Relaxed structures from a DFT study of these cases:
- a 2-atom Ag cluster on bare monoclinic HfO2(-111)
- a single Ag adatom on bare monoclinic HfO2(-111)
- a 3-atom Ag cluster on bare monoclinic HfO2(-111)
- a 4-atom Ag cluster on bare monoclinic HfO2(-111)
- a 5-atom Ag cluster on bare monoclinic HfO2(-111)
- a 6-atom Ag cluster on bare monoclinic HfO2(-111)

They can include metastable forms and reference structures, such as a clean host or a free molecule. Learned potentials proposed many of the starting structures, and made any amorphous part.

A clean slab (36 Hf and 72 O atoms), relaxed in r2SCAN+rVV10 with the first 36 atoms held:
108
Lattice="11.8704 0 0 -4.9449 11.0328 0 0 0 27.3" pbc="T T F"
O 7.925 3.174 2
O 2.319 6.852 2
O -3.286 10.529 2
O 10.59 0.415 2.448
O 4.985 4.093 2.448
O -0.62 7.771 2.448
O 4.385 0.5 2.553
O -1.22 4.177 2.553
O 5.045 7.855 2.553
O 8.164 0.628 2.949
Hf 9.442 2.306 2.904
O 2.559 4.306 2.949
Hf 3.837 5.984 2.904
O -3.046 7.983 2.949
Hf -1.768 9.662 2.904
O 1.771 1.988 3.135
O 8.036 5.665 3.135
O 2.431 9.343 3.135
Hf 3.791 2.556 3.16
Hf -1.815 6.234 3.16
Hf 4.451 9.911 3.16
Hf 6.25 0.095 3.445
Hf 0.579 0.316 3.425
Hf 0.645 3.772 3.445
Hf 6.844 3.994 3.425
Hf 6.91 7.45 3.445
Hf 1.239 7.671 3.425
O 5.826 2.098 3.943
O 0.221 5.776 3.943
O 6.486 9.454 3.943
O -0.571 2.208 4.154
O 5.695 5.886 4.154
O 0.089 9.564 4.154
O 8.513 3.061 4.492
O 2.908 6.738 4.492
O -2.697 10.416 4.492
O 3.737 2.895 5.13
O -1.868 6.572 5.13
O 4.398 10.25 5.13
O 6.636 0.181 5.497
O 1.031 3.859 5.497
O 7.297 7.537 5.497
O 0.225 0.263 5.734
O 6.49 3.94 5.734
O 0.885 7.618 5.734
Hf 5.485 2.024 6.033
Hf -0.12 5.702 6.033
Hf 6.146 9.379 6.033
O 4.214 0.43 6.195
O -1.391 4.108 6.195
O 4.874 7.786 6.195
Hf -0.287 2.239 6.275
Hf 5.978 5.917 6.275
Hf 0.373 9.594 6.275
Hf 8.539 3.54 6.5
Hf 2.934 7.218 6.5
Hf -2.671 10.895 6.5
O 9.643 1.671 6.579
O 4.037 5.349 6.579
O -1.568 9.026 6.579
Hf 8.371 0.078 6.742
Hf 2.766 3.755 6.742
Hf -2.839 7.433 6.742
O 1.761 1.839 7.041
O 8.026 5.516 7.041
O 2.421 9.194 7.041
O 7.22 1.92 7.277
O 1.615 5.598 7.277
O -3.99 9.275 7.277
O 4.514 2.883 7.644
O -1.091 6.561 7.644
O 5.174 10.239 7.644
O -0.26 2.722 8.282
O 6.005 6.4 8.282
O 0.4 10.078 8.282
O 8.823 3.571 8.621
O 3.218 7.248 8.621
O -2.387 10.926 8.621
O 8.031 0.004 8.831
O 2.426 3.681 8.831
O -3.179 7.359 8.831
Hf 1.408 1.786 9.349
Hf 7.607 2.007 9.329
Hf 7.673 5.464 9.349
Hf 2.002 5.684 9.329
Hf 2.068 9.141 9.349
Hf -3.603 9.362 9.329
O 0.215 0.115 9.634
Hf 4.461 3.224 9.615
O 6.48 3.792 9.634
Hf -1.144 6.901 9.615
O 0.875 7.47 9.634
Hf 5.121 10.579 9.615
O 5.693 1.475 9.83
O 0.088 5.153 9.83
O 6.354 8.83 9.83
Hf -1.19 3.474 9.871
Hf 5.075 7.152 9.871
Hf -0.53 10.829 9.871
O 9.472 1.602 10.222
O 3.867 5.28 10.222
O -1.738 8.957 10.222
O 3.267 1.686 10.326
O -2.338 5.364 10.326
O 3.927 9.041 10.326
O 0.327 2.605 10.774
O 6.592 6.282 10.774
O 0.987 9.96 10.774

A slab (1 Ag, 36 Hf and 72 O atoms, net moment 1 μB), relaxed in r2SCAN+rVV10 with the first 36 atoms held:
109
Lattice="11.8704 0 0 -4.9449 11.0328 0 0 0 27.3" pbc="T T F"
O 7.924 3.174 2
O 2.319 6.852 2
O -3.286 10.529 2
O 10.59 0.416 2.448
O 4.985 4.093 2.448
O -0.62 7.771 2.448
O 4.385 0.5 2.553
O -1.22 4.177 2.553
O 5.045 7.855 2.553
O 8.164 0.628 2.949
Hf 9.442 2.306 2.904
O 2.559 4.306 2.949
Hf 3.837 5.984 2.904
O -3.046 7.983 2.949
Hf -1.768 9.662 2.904
O 1.771 1.988 3.136
O 8.036 5.665 3.136
O 2.431 9.343 3.136
Hf 3.79 2.556 3.16
Hf -1.815 6.234 3.16
Hf 4.451 9.911 3.16
Hf 6.25 0.095 3.445
Hf 0.579 0.316 3.425
Hf 0.645 3.772 3.445
Hf 6.844 3.994 3.425
Hf 6.91 7.45 3.445
Hf 1.239 7.671 3.425
O 5.826 2.098 3.943
O 0.221 5.776 3.943
O 6.486 9.454 3.943
O -0.571 2.208 4.154
O 5.695 5.886 4.154
O 0.09 9.564 4.154
O 8.513 3.06 4.492
O 2.908 6.738 4.492
O -2.697 10.416 4.492
O 3.733 2.884 5.129
O -1.87 6.56 5.134
O 4.393 10.244 5.133
O 6.633 0.172 5.5
O 1.026 3.859 5.496
O 7.294 7.531 5.5
O 0.228 0.259 5.734
O 6.493 3.94 5.731
O 0.89 7.616 5.732
Hf 5.493 2.025 6.039
Hf -0.123 5.699 6.035
Hf 6.142 9.382 6.034
O 4.226 0.426 6.239
O -1.388 4.106 6.221
O 4.88 7.784 6.215
Hf -0.285 2.239 6.275
Hf 5.978 5.913 6.277
Hf 0.369 9.588 6.275
Hf 8.534 3.525 6.509
Hf 2.935 7.212 6.493
Hf -2.672 10.887 6.495
O 9.646 1.671 6.574
O 4.027 5.357 6.562
O -1.582 9.021 6.55
Hf 8.369 0.087 6.75
Hf 2.765 3.755 6.738
Hf -2.841 7.424 6.746
O 1.765 1.834 7.04
O 8.023 5.508 7.051
O 2.419 9.193 7.056
O 7.227 1.919 7.275
O 1.616 5.599 7.279
O -3.991 9.27 7.28
O 4.514 2.927 7.62
O -1.082 6.578 7.647
O 5.174 10.246 7.643
O -0.248 2.709 8.282
O 5.991 6.352 8.296
O 0.365 9.957 8.303
O 8.802 3.56 8.646
O 3.199 7.257 8.623
O -2.389 10.912 8.62
O 2.432 3.673 8.834
O -3.183 7.343 8.836
O 3.078 11.022 8.838
Hf 1.998 5.681 9.335
Hf 2.081 9.11 9.323
Hf -3.614 9.345 9.333
Hf 1.4 1.782 9.354
Hf 7.61 1.992 9.393
Hf 7.665 5.441 9.362
O 5.624 1.424 9.609
Hf 4.457 3.202 9.597
Hf -1.144 6.893 9.622
Hf 5.126 10.572 9.615
O 0.227 0.099 9.651
O 6.471 3.761 9.692
O 0.887 7.465 9.715
O 0.083 5.146 9.799
O 6.345 8.811 9.814
Hf -0.573 10.817 9.839
Hf -1.188 3.463 9.868
Hf 5.071 7.13 9.884
O 9.562 1.577 10.15
O 3.858 5.287 10.223
O -1.75 8.95 10.236
O 3.266 1.668 10.336
O -2.333 5.357 10.327
O 3.918 9.03 10.337
O 0.339 2.614 10.779
O 6.592 6.278 10.786
O 1.002 10.002 10.801
Ag 7.089 0.573 11.944

A slab (1 Ag, 36 Hf and 72 O atoms, net moment 1 μB), relaxed in r2SCAN+rVV10 with the first 36 atoms held:
109
Lattice="11.8704 0 0 -4.9449 11.0328 0 0 0 27.3" pbc="T T F"
O 7.924 3.174 2
O 2.319 6.852 2
O -3.286 10.529 2
O 10.59 0.416 2.448
O 4.985 4.093 2.448
O -0.62 7.771 2.448
O 4.385 0.5 2.553
O -1.22 4.177 2.553
O 5.045 7.855 2.553
O 8.164 0.628 2.949
Hf 9.442 2.306 2.904
O 2.559 4.306 2.949
Hf 3.837 5.984 2.904
O -3.046 7.983 2.949
Hf -1.768 9.662 2.904
O 1.771 1.988 3.136
O 8.036 5.665 3.136
O 2.431 9.343 3.136
Hf 3.79 2.556 3.16
Hf -1.815 6.234 3.16
Hf 4.451 9.911 3.16
Hf 6.25 0.095 3.445
Hf 0.579 0.316 3.425
Hf 0.645 3.772 3.445
Hf 6.844 3.994 3.425
Hf 6.91 7.45 3.445
Hf 1.239 7.671 3.425
O 5.826 2.098 3.943
O 0.221 5.776 3.943
O 6.486 9.454 3.943
O -0.571 2.208 4.154
O 5.695 5.886 4.154
O 0.09 9.564 4.154
O 8.513 3.06 4.492
O 2.908 6.738 4.492
O -2.697 10.416 4.492
O 3.736 2.89 5.133
O -1.865 6.576 5.131
O 4.396 10.255 5.134
O 6.641 0.181 5.5
O 1.033 3.857 5.497
O 7.296 7.536 5.498
O 0.227 0.265 5.733
O 6.489 3.938 5.734
O 0.887 7.619 5.736
Hf 5.487 2.022 6.034
Hf -0.12 5.703 6.033
Hf 6.136 9.387 6.044
O 4.215 0.429 6.2
O -1.395 4.109 6.186
O 4.873 7.782 6.197
Hf -0.291 2.244 6.273
Hf 5.979 5.922 6.274
Hf 0.378 9.6 6.278
Hf 8.536 3.539 6.496
Hf 2.932 7.214 6.502
Hf -2.67 10.885 6.496
O 9.643 1.679 6.587
O 4.033 5.351 6.57
O -1.565 9.028 6.576
Hf 2.77 3.76 6.739
Hf -2.84 7.433 6.74
Hf 8.383 0.071 6.763
O 1.76 1.838 7.047
O 8.025 5.52 7.035
O 2.42 9.197 7.051
O 7.218 1.918 7.286
O 1.609 5.595 7.282
O -3.985 9.274 7.271
O 4.512 2.889 7.645
O -1.092 6.558 7.648
O 5.16 10.229 7.652
O -0.244 2.768 8.275
O 5.994 6.381 8.286
O 0.398 10.074 8.289
O 8.818 3.583 8.615
O 3.212 7.238 8.617
O -2.379 10.931 8.622
O 2.423 3.68 8.834
O -3.185 7.36 8.829
O 8.035 0.004 8.866
Hf 1.423 1.775 9.297
Hf 7.591 2.017 9.334
Hf 7.661 5.469 9.343
Hf 1.997 5.684 9.335
Hf -3.615 9.363 9.325
Hf 2.061 9.136 9.352
O 0.201 0.126 9.492
Hf 4.454 3.224 9.619
O 6.473 3.794 9.646
Hf -1.148 6.905 9.619
O 0.869 7.464 9.64
Hf 5.104 10.561 9.678
O 5.68 1.476 9.832
Hf -1.215 3.493 9.848
O 6.347 8.823 9.801
O 0.092 5.144 9.858
Hf 5.066 7.149 9.879
Hf -0.535 10.825 9.88
O 9.454 1.658 10.225
O 3.861 5.276 10.226
O -1.741 8.954 10.213
O 3.248 1.689 10.329
O -2.342 5.364 10.32
O 3.912 9.005 10.334
O 0.288 2.545 10.785
O 6.591 6.287 10.775
O 0.981 9.956 10.779
Ag 11.354 0.761 12.114

A slab (1 Ag, 36 Hf and 72 O atoms, net moment 1 μB), relaxed in r2SCAN+rVV10 with the first 36 atoms held:
109
Lattice="11.8704 0 0 -4.9449 11.0328 0 0 0 27.3" pbc="T T F"
O 7.924 3.174 2
O 2.319 6.852 2
O -3.286 10.529 2
O 10.59 0.416 2.448
O 4.985 4.093 2.448
O -0.62 7.771 2.448
O 4.385 0.5 2.553
O -1.22 4.177 2.553
O 5.045 7.855 2.553
O 8.164 0.628 2.949
Hf 9.442 2.306 2.904
O 2.559 4.306 2.949
Hf 3.837 5.984 2.904
O -3.046 7.983 2.949
Hf -1.768 9.662 2.904
O 1.771 1.988 3.136
O 8.036 5.665 3.136
O 2.431 9.343 3.136
Hf 3.79 2.556 3.16
Hf -1.815 6.234 3.16
Hf 4.451 9.911 3.16
Hf 6.25 0.095 3.445
Hf 0.579 0.316 3.425
Hf 0.645 3.772 3.445
Hf 6.844 3.994 3.425
Hf 6.91 7.45 3.445
Hf 1.239 7.671 3.425
O 5.826 2.098 3.943
O 0.221 5.776 3.943
O 6.486 9.454 3.943
O -0.571 2.208 4.154
O 5.695 5.886 4.154
O 0.09 9.564 4.154
O 8.513 3.06 4.492
O 2.908 6.738 4.492
O -2.697 10.416 4.492
O 3.742 2.9 5.129
O -1.867 6.582 5.135
O 4.402 10.26 5.124
O 6.632 0.184 5.497
O 1.032 3.862 5.496
O 7.3 7.533 5.5
O 0.227 0.263 5.739
O 6.497 3.945 5.734
O 0.886 7.62 5.735
Hf 5.486 2.027 6.032
Hf -0.123 5.708 6.032
Hf 6.152 9.379 6.038
O 4.213 0.432 6.199
O -1.393 4.109 6.171
O 4.877 7.782 6.173
Hf -0.29 2.245 6.272
Hf 5.981 5.924 6.275
Hf 0.372 9.601 6.279
Hf 8.543 3.545 6.5
Hf 2.937 7.224 6.498
Hf -2.674 10.878 6.501
O 9.652 1.672 6.606
O 4.039 5.355 6.58
O -1.566 9.028 6.584
Hf 8.369 0.074 6.73
Hf 2.772 3.769 6.729
Hf -2.842 7.44 6.759
O 1.768 1.839 7.032
O 2.412 9.199 7.038
O 8.027 5.519 7.056
O 7.226 1.929 7.274
O 1.617 5.603 7.275
O -3.983 9.274 7.285
O 4.517 2.889 7.639
O 5.119 10.182 7.623
O -1.096 6.551 7.655
O -0.216 2.82 8.262
O 6.017 6.432 8.279
O 0.409 10.096 8.286
O 8.852 3.57 8.623
O 3.226 7.254 8.614
O -2.369 10.945 8.637
O 8.034 0.014 8.828
O 2.441 3.69 8.82
O -3.179 7.382 8.853
O 0.148 0.17 9.312
Hf 1.454 1.785 9.255
Hf 7.614 2.015 9.325
Hf 2.01 5.69 9.328
Hf 2.07 9.146 9.343
Hf 7.683 5.486 9.351
Hf -3.596 9.389 9.385
Hf 4.481 3.244 9.608
O 6.498 3.808 9.614
Hf -1.131 6.909 9.623
O 0.886 7.469 9.619
Hf 5.109 10.591 9.583
O 5.706 1.492 9.841
Hf -1.179 3.475 9.859
O 0.119 5.141 9.9
Hf 5.08 7.173 9.87
O 6.358 8.871 9.858
Hf -0.52 10.832 9.889
O 9.486 1.61 10.217
O 3.876 5.294 10.219
O -1.672 8.937 10.18
O 3.283 1.717 10.311
O -2.324 5.357 10.318
O 3.926 9.037 10.314
O 0.328 2.498 10.775
O 6.598 6.301 10.773
O 1.003 9.961 10.78
Ag 0.919 0.432 11.873

A slab (1 Ag, 36 Hf and 72 O atoms, net moment 1 μB), relaxed in r2SCAN+rVV10 with the first 36 atoms held:
109
Lattice="11.8704 0 0 -4.9449 11.0328 0 0 0 27.3" pbc="T T F"
O 7.924 3.174 2
O 2.319 6.852 2
O -3.286 10.529 2
O 10.59 0.416 2.448
O 4.985 4.093 2.448
O -0.62 7.771 2.448
O 4.385 0.5 2.553
O -1.22 4.177 2.553
O 5.045 7.855 2.553
O 8.164 0.628 2.949
Hf 9.442 2.306 2.904
O 2.559 4.306 2.949
Hf 3.837 5.984 2.904
O -3.046 7.983 2.949
Hf -1.768 9.662 2.904
O 1.771 1.988 3.136
O 8.036 5.665 3.136
O 2.431 9.343 3.136
Hf 3.79 2.556 3.16
Hf -1.815 6.234 3.16
Hf 4.451 9.911 3.16
Hf 6.25 0.095 3.445
Hf 0.579 0.316 3.425
Hf 0.645 3.772 3.445
Hf 6.844 3.994 3.425
Hf 6.91 7.45 3.445
Hf 1.239 7.671 3.425
O 5.826 2.098 3.943
O 0.221 5.776 3.943
O 6.486 9.454 3.943
O -0.571 2.208 4.154
O 5.695 5.886 4.154
O 0.09 9.564 4.154
O 8.513 3.06 4.492
O 2.908 6.738 4.492
O -2.697 10.416 4.492
O 3.734 2.893 5.132
O -1.871 6.565 5.128
O 4.396 10.242 5.133
O 6.636 0.177 5.499
O 1.03 3.85 5.499
O 7.293 7.538 5.495
O 0.229 0.263 5.732
O 6.491 3.939 5.734
O 0.886 7.619 5.731
Hf 5.482 2.025 6.032
Hf -0.112 5.701 6.038
Hf 6.142 9.375 6.034
O 4.217 0.43 6.205
O -1.383 4.105 6.227
O 4.873 7.785 6.21
Hf -0.29 2.233 6.274
Hf 5.982 5.917 6.274
Hf 0.374 9.592 6.276
Hf 8.538 3.535 6.495
Hf 2.927 7.206 6.509
Hf -2.67 10.892 6.493
O 9.633 1.666 6.556
O 4.045 5.348 6.578
O -1.574 9.035 6.568
Hf 8.37 0.072 6.745
Hf 2.765 3.769 6.748
Hf -2.839 7.436 6.736
O 8.033 5.512 7.039
O 2.421 9.186 7.05
O 1.762 1.839 7.055
O 7.219 1.917 7.28
O 1.62 5.596 7.274
O -3.99 9.278 7.28
O 4.514 2.886 7.642
O -1.09 6.601 7.619
O 5.184 10.251 7.647
O -0.29 2.619 8.299
O 6.024 6.409 8.277
O 0.391 10.048 8.292
O 8.83 3.557 8.617
O 3.203 7.238 8.643
O -2.399 10.936 8.621
O 2.42 3.673 8.835
O -3.172 7.355 8.831
O 3.083 11.025 8.834
Hf 1.427 1.757 9.318
Hf 7.601 1.992 9.331
Hf 7.673 5.461 9.349
Hf -3.602 9.361 9.333
Hf 2.011 5.672 9.393
Hf 2.066 9.12 9.357
Hf 4.469 3.221 9.611
O 6.494 3.782 9.629
O 0.025 5.107 9.626
Hf -1.146 6.885 9.594
Hf 5.124 10.574 9.62
O 0.226 0.116 9.694
O 0.867 7.445 9.676
O 5.693 1.464 9.832
Hf -1.228 3.466 9.837
O 6.357 8.83 9.818
Hf 5.084 7.145 9.865
Hf -0.528 10.813 9.882
O 3.966 5.257 10.148
O 9.466 1.595 10.232
O -1.742 8.966 10.22
O 3.26 1.678 10.334
O -2.339 5.35 10.334
O 3.933 9.038 10.325
O 0.346 2.643 10.798
O 6.61 6.289 10.773
O 0.991 9.954 10.782
Ag 1.5 4.251 11.921

A clean slab (36 Hf and 72 O atoms), relaxed in PBEsol with the first 36 atoms held:
108
Lattice="11.8704 0 0 -4.9449 11.0328 0 0 0 27.3" pbc="T T F"
O 7.925 3.174 2
O 2.319 6.852 2
O -3.286 10.529 2
O 10.59 0.415 2.448
O 4.985 4.093 2.448
O -0.62 7.771 2.448
O 4.385 0.5 2.553
O -1.22 4.177 2.553
O 5.045 7.855 2.553
O 8.164 0.628 2.949
Hf 9.442 2.306 2.904
O 2.559 4.306 2.949
Hf 3.837 5.984 2.904
O -3.046 7.983 2.949
Hf -1.768 9.662 2.904
O 1.771 1.988 3.135
O 8.036 5.665 3.135
O 2.431 9.343 3.135
Hf 3.791 2.556 3.16
Hf -1.815 6.234 3.16
Hf 4.451 9.911 3.16
Hf 6.25 0.095 3.445
Hf 0.579 0.316 3.425
Hf 0.645 3.772 3.445
Hf 6.844 3.994 3.425
Hf 6.91 7.45 3.445
Hf 1.239 7.671 3.425
O 5.826 2.098 3.943
O 0.221 5.776 3.943
O 6.486 9.454 3.943
O -0.571 2.208 4.154
O 5.695 5.886 4.154
O 0.089 9.564 4.154
O 8.513 3.061 4.492
O 2.908 6.738 4.492
O -2.697 10.416 4.492
O 3.736 2.892 5.13
O -1.869 6.569 5.13
O 4.396 10.247 5.13
O 6.634 0.182 5.496
O 1.029 3.86 5.496
O 7.294 7.537 5.496
O 0.226 0.261 5.73
O 6.492 3.938 5.73
O 0.887 7.616 5.73
Hf 5.482 2.019 6.026
Hf -0.123 5.697 6.026
Hf 6.142 9.374 6.026
O 4.21 0.427 6.193
O -1.395 4.105 6.193
O 4.87 7.782 6.193
Hf -0.285 2.24 6.271
Hf 5.98 5.918 6.271
Hf 0.375 9.596 6.271
Hf 8.533 3.537 6.5
Hf 2.928 7.214 6.5
Hf -2.677 10.892 6.5
O 9.643 1.671 6.579
O 4.038 5.349 6.579
O -1.567 9.027 6.579
Hf 8.372 0.079 6.744
Hf 2.766 3.757 6.744
Hf -2.839 7.434 6.744
O 1.756 1.838 7.04
O 8.021 5.516 7.04
O 2.416 9.193 7.04
O 7.22 1.917 7.274
O 1.615 5.594 7.274
O -3.99 9.272 7.274
O 4.511 2.882 7.638
O -1.094 6.56 7.638
O 5.171 10.237 7.638
O -0.259 2.73 8.277
O 6.007 6.408 8.277
O 0.401 10.085 8.277
O 8.818 3.571 8.621
O 3.212 7.248 8.621
O -2.393 10.926 8.621
O 8.029 0.001 8.829
O 2.424 3.679 8.829
O -3.181 7.356 8.829
Hf 1.404 1.781 9.342
Hf 7.607 2.006 9.325
Hf 7.67 5.459 9.342
Hf 2.002 5.684 9.325
Hf 2.064 9.136 9.342
Hf -3.603 9.361 9.325
O 0.211 0.11 9.629
Hf 4.458 3.22 9.607
O 6.477 3.788 9.629
Hf -1.147 6.898 9.607
O 0.871 7.466 9.629
Hf 5.118 10.575 9.607
O 5.694 1.476 9.841
O 0.089 5.153 9.841
O 6.354 8.831 9.841
Hf -1.19 3.472 9.866
Hf 5.075 7.15 9.866
Hf -0.53 10.827 9.866
O 9.471 1.599 10.212
O 3.866 5.277 10.212
O -1.739 8.954 10.212
O 3.266 1.684 10.315
O -2.339 5.362 10.315
O 3.926 9.04 10.315
O 0.321 2.595 10.769
O 6.586 6.272 10.769
O 0.981 9.95 10.769

A slab (1 Ag, 36 Hf and 72 O atoms, net moment 1 μB), relaxed in PBEsol with the first 36 atoms held:
109
Lattice="11.8704 0 0 -4.9449 11.0328 0 0 0 27.3" pbc="T T F"
O 7.924 3.174 2
O 2.319 6.852 2
O -3.286 10.529 2
O 10.59 0.416 2.448
O 4.985 4.093 2.448
O -0.62 7.771 2.448
O 4.385 0.5 2.553
O -1.22 4.177 2.553
O 5.045 7.855 2.553
O 8.164 0.628 2.949
Hf 9.442 2.306 2.904
O 2.559 4.306 2.949
Hf 3.837 5.984 2.904
O -3.046 7.983 2.949
Hf -1.768 9.662 2.904
O 1.771 1.988 3.136
O 8.036 5.665 3.136
O 2.431 9.343 3.136
Hf 3.79 2.556 3.16
Hf -1.815 6.234 3.16
Hf 4.451 9.911 3.16
Hf 6.25 0.095 3.445
Hf 0.579 0.316 3.425
Hf 0.645 3.772 3.445
Hf 6.844 3.994 3.425
Hf 6.91 7.45 3.445
Hf 1.239 7.671 3.425
O 5.826 2.098 3.943
O 0.221 5.776 3.943
O 6.486 9.454 3.943
O -0.571 2.208 4.154
O 5.695 5.886 4.154
O 0.09 9.564 4.154
O 8.513 3.06 4.492
O 2.908 6.738 4.492
O -2.697 10.416 4.492
O 3.733 2.892 5.131
O -1.872 6.565 5.128
O 4.394 10.24 5.133
O 6.634 0.178 5.498
O 1.028 3.85 5.497
O 7.292 7.539 5.494
O 0.23 0.262 5.728
O 6.493 3.938 5.73
O 0.887 7.618 5.728
Hf 5.479 2.021 6.026
Hf -0.115 5.696 6.031
Hf 6.139 9.371 6.027
O 4.213 0.428 6.2
O -1.388 4.103 6.22
O 4.869 7.782 6.204
Hf -0.288 2.236 6.271
Hf 5.984 5.92 6.27
Hf 0.376 9.594 6.272
Hf 8.532 3.532 6.495
Hf 2.922 7.203 6.509
Hf -2.676 10.889 6.492
O 9.635 1.667 6.561
O 4.046 5.349 6.579
O -1.572 9.036 6.57
Hf 8.371 0.075 6.747
Hf 2.766 3.772 6.749
Hf -2.838 7.438 6.739
O 8.027 5.512 7.039
O 1.756 1.838 7.055
O 2.416 9.185 7.05
O 7.219 1.914 7.277
O 1.62 5.594 7.271
O -3.99 9.275 7.277
O 4.512 2.883 7.636
O -1.093 6.596 7.615
O 5.181 10.248 7.642
O -0.287 2.639 8.294
O 6.026 6.423 8.272
O 0.395 10.062 8.286
O 8.825 3.559 8.617
O 3.202 7.238 8.642
O -2.403 10.938 8.619
O 2.423 3.673 8.829
O -3.173 7.356 8.83
O 3.083 11.025 8.832
Hf 1.427 1.757 9.31
Hf 7.602 1.994 9.327
Hf 7.669 5.459 9.341
Hf 2.064 9.118 9.349
Hf -3.6 9.363 9.328
Hf 2.014 5.672 9.39
Hf 4.466 3.219 9.605
O 6.489 3.782 9.619
O 0.026 5.112 9.643
Hf -1.149 6.883 9.588
Hf 5.122 10.573 9.611
O 0.222 0.119 9.679
O 0.866 7.444 9.673
O 5.696 1.468 9.848
Hf -1.229 3.468 9.835
O 6.36 8.836 9.835
Hf 5.086 7.149 9.86
Hf -0.526 10.813 9.876
O 3.962 5.259 10.148
O 9.467 1.595 10.223
O -1.741 8.967 10.211
O 3.262 1.676 10.318
O -2.341 5.351 10.322
O 3.933 9.039 10.312
O 0.342 2.636 10.795
O 6.604 6.283 10.767
O 0.987 9.946 10.775
Ag 1.509 4.237 11.892

A clean slab (36 Hf and 72 O atoms), relaxed in rev-vdW-DF2 with the first 36 atoms held:
108
Lattice="11.8704 0 0 -4.9449 11.0328 0 0 0 27.3" pbc="T T F"
O 7.925 3.174 2
O 2.319 6.852 2
O -3.286 10.529 2
O 10.59 0.415 2.448
O 4.985 4.093 2.448
O -0.62 7.771 2.448
O 4.385 0.5 2.553
O -1.22 4.177 2.553
O 5.045 7.855 2.553
O 8.164 0.628 2.949
Hf 9.442 2.306 2.904
O 2.559 4.306 2.949
Hf 3.837 5.984 2.904
O -3.046 7.983 2.949
Hf -1.768 9.662 2.904
O 1.771 1.988 3.135
O 8.036 5.665 3.135
O 2.431 9.343 3.135
Hf 3.791 2.556 3.16
Hf -1.815 6.234 3.16
Hf 4.451 9.911 3.16
Hf 6.25 0.095 3.445
Hf 0.579 0.316 3.425
Hf 0.645 3.772 3.445
Hf 6.844 3.994 3.425
Hf 6.91 7.45 3.445
Hf 1.239 7.671 3.425
O 5.826 2.098 3.943
O 0.221 5.776 3.943
O 6.486 9.454 3.943
O -0.571 2.208 4.154
O 5.695 5.886 4.154
O 0.089 9.564 4.154
O 8.513 3.061 4.492
O 2.908 6.738 4.492
O -2.697 10.416 4.492
O 3.732 2.893 5.145
O -1.873 6.571 5.145
O 4.392 10.249 5.145
O 6.639 0.184 5.51
O 1.034 3.861 5.51
O 7.299 7.539 5.51
O 0.222 0.259 5.751
O 6.488 3.937 5.751
O 0.883 7.614 5.751
Hf 5.482 2.022 6.048
Hf -0.123 5.7 6.048
Hf 6.142 9.377 6.048
O 4.209 0.427 6.216
O -1.397 4.104 6.216
O 4.869 7.782 6.216
Hf -0.286 2.242 6.297
Hf 5.979 5.919 6.297
Hf 0.374 9.597 6.297
Hf 8.53 3.531 6.521
Hf 2.925 7.209 6.521
Hf -2.68 10.886 6.521
O 9.641 1.666 6.599
O 4.036 5.344 6.599
O -1.569 9.022 6.599
Hf 8.37 0.07 6.773
Hf 2.764 3.748 6.773
Hf -2.841 7.426 6.773
O 1.755 1.835 7.069
O 8.021 5.513 7.069
O 2.416 9.19 7.069
O 7.213 1.911 7.314
O 1.607 5.589 7.314
O -3.998 9.266 7.314
O 4.515 2.874 7.682
O -1.09 6.552 7.682
O 5.175 10.229 7.682
O -0.271 2.714 8.325
O 5.995 6.392 8.325
O 0.39 10.069 8.325
O 8.82 3.567 8.657
O 3.215 7.245 8.657
O -2.39 10.922 8.657
O 2.422 3.671 8.875
O -3.183 7.349 8.875
O 3.082 11.027 8.875
Hf 1.401 1.779 9.4
Hf 7.602 2.001 9.378
Hf 7.666 5.456 9.4
Hf 1.997 5.679 9.378
Hf 2.061 9.134 9.4
Hf -3.608 9.356 9.378
O 0.207 0.107 9.691
Hf 4.453 3.213 9.667
O 6.472 3.785 9.691
Hf -1.152 6.891 9.667
O 0.867 7.463 9.691
Hf 5.113 10.568 9.667
O 5.688 1.465 9.889
Hf -1.2 3.462 9.931
O 0.083 5.142 9.889
Hf 5.065 7.14 9.931
O 6.349 8.82 9.889
Hf -0.54 10.818 9.931
O 9.46 1.596 10.29
O 3.855 5.273 10.29
O -1.75 8.951 10.29
O 3.258 1.675 10.394
O -2.347 5.353 10.394
O 3.918 9.03 10.394
O 0.324 2.593 10.84
O 6.589 6.271 10.84
O 0.984 9.948 10.84
